Relaxed structures from a DFT study of H at the asymmetric 31° grain boundary (-5 -3 4)/(-3 2 1) in θ-CuAl2

They can include metastable forms and reference structures, such as a clean host or a free molecule. Learned potentials proposed many of the starting structures, and made any amorphous part.

The guest in the perfect crystal (Al96Cu48H), relaxed in r2SCAN:
145
Lattice="12.9551 0 0 -0.4446 12.9475 0 -6.393 -6.3407 12.3674" pbc="T T T"
Al 3.412 2.211 0.243
Al 7.571 6.517 0.242
Al 11.728 10.833 0.234
Cu 8.556 0.077 0.384
Cu -0.225 4.389 0.384
Cu 3.947 8.713 0.373
Al 6.248 3.628 0.528
Al 10.423 7.946 0.525
Al 1.633 12.542 0.475
H 1.635 10.931 0.762
Al 6.244 0.972 1.016
Al 10.419 5.29 1.013
Al 1.634 9.324 1.067
Cu -0.235 0.205 1.167
Cu 3.936 4.529 1.157
Cu 8.11 8.841 1.157
Al 9.095 2.401 1.299
Al 0.299 6.707 1.298
Al 4.494 11.033 1.306
Al 11.751 2.492 1.79
Al 2.967 6.797 1.793
Al 7.141 11.121 1.785
Cu 3.942 0.35 1.944
Cu 8.111 4.677 1.927
Cu -0.678 9.006 1.935
Al 10.416 -0.398 2.073
Al 1.633 3.917 2.077
Al 5.801 8.234 2.071
Al 1.623 1.27 2.612
Al 5.8 5.58 2.559
Al 9.97 9.89 2.565
Cu 8.112 0.503 2.699
Cu -0.675 4.822 2.703
Cu 3.495 9.149 2.712
Al 4.471 2.688 2.849
Al 8.648 7.002 2.842
Al -0.159 11.332 2.903
Al 7.13 2.778 3.328
Al -1.65 7.097 3.336
Al 2.958 -1.526 3.398
Cu -0.69 0.658 3.487
Cu 3.494 4.965 3.479
Cu 7.667 9.276 3.473
Al 5.802 -0.111 3.622
Al 9.974 4.205 3.612
Al 1.18 8.524 3.666
Al 9.967 1.553 4.109
Al 1.189 5.866 4.115
Al 5.356 10.177 4.114
Cu 7.666 5.104 4.24
Cu 3.502 0.801 4.268
Cu -1.132 9.416 4.264
Al 8.644 -1.345 4.385
Al -0.141 2.978 4.394
Al 4.024 7.292 4.393
Al -1.664 -1.252 4.892
Al 2.516 3.069 4.89
Al 6.684 7.379 4.87
Cu 7.666 0.93 5.014
Cu -1.12 5.247 5.018
Cu 3.056 9.56 5.044
Al 1.187 0.18 5.179
Al 5.359 4.491 5.157
Al 9.525 8.805 5.164
Al 9.529 6.152 5.646
Al 1.185 -2.482 5.674
Al 5.361 1.838 5.654
Cu -1.123 1.078 5.8
Cu 3.055 5.389 5.8
Cu 7.22 9.706 5.789
Al 8.195 3.258 5.926
Al -0.582 7.574 5.94
Al 4.03 -1.054 5.954
Al 6.686 -0.971 6.417
Al -2.097 3.351 6.425
Al 2.076 7.662 6.437
Cu -1.122 -3.1 6.577
Cu 3.053 1.225 6.581
Cu 7.222 5.536 6.552
Al -3.425 0.452 6.705
Al 0.748 4.778 6.706
Al 4.917 9.088 6.714
Al -3.429 -2.201 7.203
Al 0.744 2.125 7.203
Al 4.913 6.437 7.194
Cu 7.221 1.352 7.327
Cu -1.56 5.677 7.331
Cu 3.052 -2.959 7.356
Al -0.584 -0.773 7.483
Al 3.588 3.548 7.491
Al 7.754 7.863 7.471
Al 2.078 -0.681 7.982
Al 6.244 3.631 7.954
Al -2.544 7.951 7.968
Cu 7.219 -2.812 8.108
Cu -1.558 1.5 8.109
Cu 2.609 5.819 8.119
Al -3.866 5.059 8.235
Al 0.745 -3.574 8.262
Al 4.913 0.739 8.255
Al -3.868 2.398 8.729
Al 0.304 6.72 8.744
Al 4.915 -1.913 8.751
Cu -1.561 -2.67 8.89
Cu 2.607 1.647 8.894
Cu 6.773 5.965 8.864
Al 7.758 -0.492 9.018
Al -1.018 3.829 9.016
Al 3.145 8.146 9.038
Al 6.25 -4.714 9.515
Al -2.54 -0.4 9.514
Al 1.63 3.922 9.524
Cu 6.772 1.777 9.64
Cu -1.994 6.109 9.644
Cu 2.608 -2.527 9.668
Al -3.87 -3.288 9.793
Al 0.306 1.025 9.799
Al 4.473 5.348 9.794
Al -4.306 7.001 10.242
Al 0.299 -1.628 10.296
Al 4.472 2.689 10.287
Cu 6.779 -2.388 10.429
Cu -1.992 1.92 10.421
Cu 2.162 6.249 10.435
Al -5.639 4.103 10.51
Al -1.032 -4.519 10.572
Al 3.143 -0.2 10.58
Al -2.967 4.193 11.005
Al 1.626 -4.425 11.066
Al 5.803 -0.11 11.059
Cu -2.007 -2.245 11.205
Cu 2.162 2.074 11.209
Cu 6.334 6.376 11.196
Al 4.473 -3.003 11.35
Al -4.304 1.307 11.297
Al -0.141 5.635 11.343
Al 4.473 -5.657 11.837
Al -4.314 -1.34 11.831
Al -0.142 2.976 11.835
Cu 2.162 -2.099 11.981
Cu 6.331 2.227 11.964
Cu -2.447 6.519 11.973
Al -5.648 -4.22 12.115
Al -1.478 0.086 12.118
Al 2.688 4.403 12.123

The guest in the perfect crystal (Al96Cu48H), relaxed in r2SCAN:
145
Lattice="12.9551 0 0 -0.4446 12.9475 0 -6.393 -6.3407 12.3674" pbc="T T T"
Al 3.416 2.206 0.244
Al 7.588 6.523 0.243
Al 11.732 10.845 0.248
Cu 8.56 0.083 0.396
Cu -0.218 4.391 0.384
Cu 3.955 8.706 0.391
Al 6.259 3.635 0.524
Al 10.424 7.952 0.527
Al 1.647 12.265 0.553
Al 6.258 0.984 1.026
Al 10.43 5.297 1.013
Al 1.649 9.597 1.06
Cu -0.223 0.222 1.17
Cu 3.949 4.532 1.159
Cu 8.118 8.849 1.163
Al 9.1 2.405 1.301
Al 0.314 6.722 1.299
Al 4.491 11.034 1.311
Al 11.757 2.495 1.792
Al 2.971 6.809 1.791
Al 7.144 11.126 1.802
Cu 3.953 0.362 1.936
Cu 8.124 4.68 1.928
Cu -0.669 8.996 1.934
Al 10.426 -0.396 2.08
Al 1.645 3.918 2.069
Al 5.816 8.234 2.077
Al 1.639 1.266 2.57
Al 5.814 5.58 2.558
Al 9.979 9.895 2.568
Cu 8.122 0.505 2.712
Cu -0.662 4.821 2.7
Cu 3.511 9.133 2.712
Al 4.485 2.688 2.842
Al 8.653 7.005 2.845
Al -0.136 11.321 2.852
Al 2.969 -1.54 3.344
Al 7.145 2.779 3.335
Al -1.644 7.095 3.334
Cu -0.666 0.649 3.483
Cu 3.505 4.963 3.476
Cu 7.675 9.277 3.482
Al 5.818 -0.118 3.617
Al 9.989 4.205 3.612
Al 1.196 8.518 3.63
Al 9.985 1.549 4.113
Al 1.199 5.865 4.103
Al 5.37 10.176 4.119
Cu 7.679 5.104 4.241
Cu 3.5 0.785 4.251
Cu -1.113 9.423 4.253
Al 8.655 -1.343 4.397
Al -0.133 2.975 4.388
Al 4.04 7.289 4.394
Al -1.645 -1.251 4.887
Al 2.521 3.064 4.877
Al 6.698 7.376 4.881
Cu 7.68 0.934 5.027
Cu -1.104 5.254 5.015
Cu 3.066 9.567 5.029
Al 5.364 4.484 5.144
Al 1.196 0.173 5.168
Al 9.538 8.81 5.166
Al 5.363 1.809 5.624
Al 9.544 6.156 5.639
Al 1.198 -2.481 5.658
Cu -1.108 1.073 5.799
Cu 3.053 5.394 5.793
Cu 7.231 9.704 5.8
Al 4.044 -1.053 5.945
Al 8.238 3.264 5.934
Al -0.574 7.583 5.934
Al 6.702 -0.969 6.434
Al -2.072 3.353 6.42
Al 2.082 7.672 6.428
Cu -1.112 -3.094 6.572
Cu 3.057 1.219 6.569
Cu 7.236 5.525 6.559
Al -3.412 0.462 6.715
Al 0.753 4.778 6.707
Al 4.928 9.071 6.718
Al -3.421 -2.193 7.208
Al 0.748 2.122 7.202
Al 4.916 6.416 7.205
Cu 3.066 -2.955 7.345
Cu 7.244 1.36 7.348
Cu -1.536 5.689 7.333
Al -0.577 -0.771 7.488
Al 3.523 3.557 7.492
Al 7.766 7.847 7.481
Al 6.142 3.547 7.766
Al 2.083 -0.681 7.974
Al -2.532 7.954 7.974
Cu 7.232 -2.828 8.12
Cu -1.554 1.507 8.117
Cu 2.595 5.836 8.116
Al -3.806 5.085 8.225
Al 0.755 -3.556 8.257
Al 4.923 0.752 8.255
Al 4.928 -1.907 8.743
Al 0.307 6.742 8.747
Al -3.846 2.422 8.752
Cu -1.559 -2.668 8.891
Cu 2.604 1.643 8.89
Cu 6.787 5.947 8.894
Al 7.764 -0.488 9.033
Al -1.012 3.835 9.02
Al 3.149 8.152 9.035
H 6.759 4.322 9.204
Al 6.25 -4.721 9.53
Al -2.534 -0.39 9.522
Al 1.627 3.931 9.531
Cu 2.62 -2.518 9.661
Cu 6.789 1.795 9.663
Cu -1.977 6.123 9.661
Al -3.863 -3.297 9.808
Al 0.31 1.032 9.804
Al 4.422 5.383 9.833
Al 0.307 -1.622 10.294
Al 4.463 2.707 10.285
Al -4.298 6.991 10.303
Cu 6.786 -2.383 10.435
Cu -1.986 1.929 10.439
Cu 2.152 6.266 10.443
Al -1.019 -4.505 10.58
Al 3.153 -0.192 10.576
Al -5.514 4.114 10.802
Al 1.635 -4.41 11.072
Al 5.811 -0.106 11.067
Al -2.898 4.216 11.061
Cu -2.001 -2.234 11.208
Cu 2.172 2.082 11.21
Cu 6.338 6.393 11.223
Al 4.48 -2.989 11.347
Al -4.302 1.327 11.352
Al -0.133 5.64 11.355
Al -4.308 -1.333 11.837
Al -0.132 2.98 11.844
Al 4.472 -5.637 11.855
Cu 2.173 -2.09 11.979
Cu 6.33 2.224 11.979
Cu -2.435 6.542 11.987
Al -5.634 -4.227 12.126
Al -1.462 0.09 12.126
Al 2.691 4.415 12.134

The guest in the perfect crystal (Al96Cu48H), relaxed in r2SCAN:
145
Lattice="12.9551 0 0 -0.4446 12.9475 0 -6.393 -6.3407 12.3674" pbc="T T T"
Al 3.429 2.214 0.268
Al 7.582 6.518 0.252
Al 11.757 10.82 0.25
Cu 8.559 0.069 0.392
Cu -0.225 4.381 0.394
Cu 3.944 8.707 0.389
Al 6.256 3.631 0.535
Al 10.412 7.935 0.54
Al 1.659 12.266 0.572
Al 6.255 0.973 1.023
Al 10.421 5.281 1.026
Al 1.632 9.596 1.019
Cu -0.209 0.21 1.16
Cu 3.951 4.535 1.166
Cu 8.114 8.846 1.163
Al 9.096 2.398 1.308
Al 0.314 6.702 1.319
Al 4.484 11.031 1.305
Al 11.754 2.481 1.79
Al 2.971 6.808 1.798
Al 7.14 11.12 1.795
Cu 3.959 0.364 1.946
Cu 8.119 4.674 1.939
Cu -0.671 8.985 1.942
Al 10.43 -0.401 2.072
Al 1.644 3.912 2.08
Al 5.808 8.231 2.075
Al 1.644 1.265 2.579
Al 5.813 5.576 2.572
Al 9.977 9.894 2.568
Cu 8.119 0.501 2.709
Cu -0.668 4.81 2.709
Cu 3.502 9.134 2.708
Al 4.489 2.69 2.859
Al 8.651 7 2.852
Al -0.132 11.314 2.85
Al 2.972 -1.536 3.341
Al 7.142 2.778 3.344
Al -1.647 7.088 3.343
Cu -0.665 0.643 3.479
Cu 3.506 4.961 3.483
Cu 7.673 9.274 3.48
Al 5.814 -0.113 3.625
Al 9.981 4.201 3.626
Al 1.197 8.514 3.622
Al 9.982 1.546 4.11
Al 1.197 5.861 4.112
Al 5.366 10.177 4.109
Cu 3.506 0.789 4.261
Cu 7.675 5.103 4.26
Cu -1.112 9.419 4.255
Al 8.651 -1.343 4.393
Al -0.133 2.969 4.394
Al 4.04 7.289 4.395
Al -1.647 -1.251 4.881
Al 2.524 3.064 4.887
Al 6.696 7.377 4.893
Cu 7.675 0.934 5.025
Cu -1.105 5.246 5.024
Cu 3.059 9.566 5.024
Al 1.195 0.176 5.17
Al 5.371 4.492 5.176
Al 9.538 8.804 5.167
Al 1.196 -2.48 5.657
Al 5.365 1.837 5.659
Al 9.543 6.151 5.651
Cu -1.115 1.076 5.799
Cu 3.058 5.389 5.799
Cu 7.227 9.706 5.795
Al 4.034 -1.055 5.945
Al 8.208 3.258 5.945
Al -0.567 7.575 5.936
Al 6.693 -0.965 6.419
Al -2.087 3.352 6.427
Al 2.084 7.665 6.43
Cu -1.107 -3.093 6.57
Cu 3.056 1.223 6.575
Cu 7.24 5.536 6.584
Al -3.419 0.461 6.711
Al 0.757 4.773 6.713
Al 4.919 9.091 6.711
Al -3.418 -2.188 7.184
Al 0.747 2.118 7.205
Al 4.918 6.439 7.2
Cu 3.055 -2.955 7.344
Cu 7.226 1.356 7.342
Cu -1.541 5.678 7.34
Al -0.576 -0.764 7.483
Al 3.599 3.545 7.489
Al 7.774 7.879 7.486
Al 2.079 -0.68 7.976
Al 6.254 3.625 7.984
Al -2.512 7.957 7.961
Cu 7.215 -2.798 8.106
Cu -1.56 1.508 8.118
Cu 2.619 5.819 8.12
Al -3.832 5.055 8.231
Al 0.752 -3.572 8.258
Al 4.91 0.738 8.252
Al 4.909 -1.912 8.749
Al -3.876 2.401 8.755
Al 0.31 6.72 8.752
Cu -1.549 -2.66 8.888
Cu 2.61 1.648 8.893
Cu 6.781 5.978 8.882
Al 7.764 -0.491 9.027
Al -1.019 3.833 9.034
Al 3.136 8.147 9.031
Al 6.226 -4.683 9.512
Al -2.532 -0.387 9.523
Al 1.634 3.921 9.526
Cu 2.607 -2.528 9.665
Cu 6.765 1.739 9.661
Cu -2.006 6.106 9.662
Al -3.876 -3.156 9.777
Al 0.303 1.035 9.805
Al 4.466 5.337 9.806
Al 0.308 -1.618 10.299
Al 4.472 2.683 10.301
H -5.335 5.793 10.339
Al -4.172 7.233 10.277
Cu 6.77 -2.375 10.438
Cu -2.005 1.936 10.437
Cu 2.172 6.244 10.441
Al -0.998 -4.503 10.583
Al 3.133 -0.202 10.579
Al -5.652 3.954 10.607
Al 1.643 -4.428 11.072
Al 5.783 -0.129 11.074
Al -2.997 4.206 11.066
Cu -1.994 -2.23 11.214
Cu 2.165 2.076 11.213
Cu 6.327 6.411 11.217
Al 4.473 -3 11.353
Al -4.307 1.303 11.355
Al -0.139 5.635 11.352
Al 4.469 -5.652 11.848
Al -0.143 2.981 11.842
Al -4.313 -1.334 11.858
Cu 2.165 -2.101 11.986
Cu 6.318 2.169 12.002
Cu -2.453 6.533 11.985
Al -5.625 -4.215 12.125
Al -1.466 0.095 12.128
Al 2.707 4.402 12.13
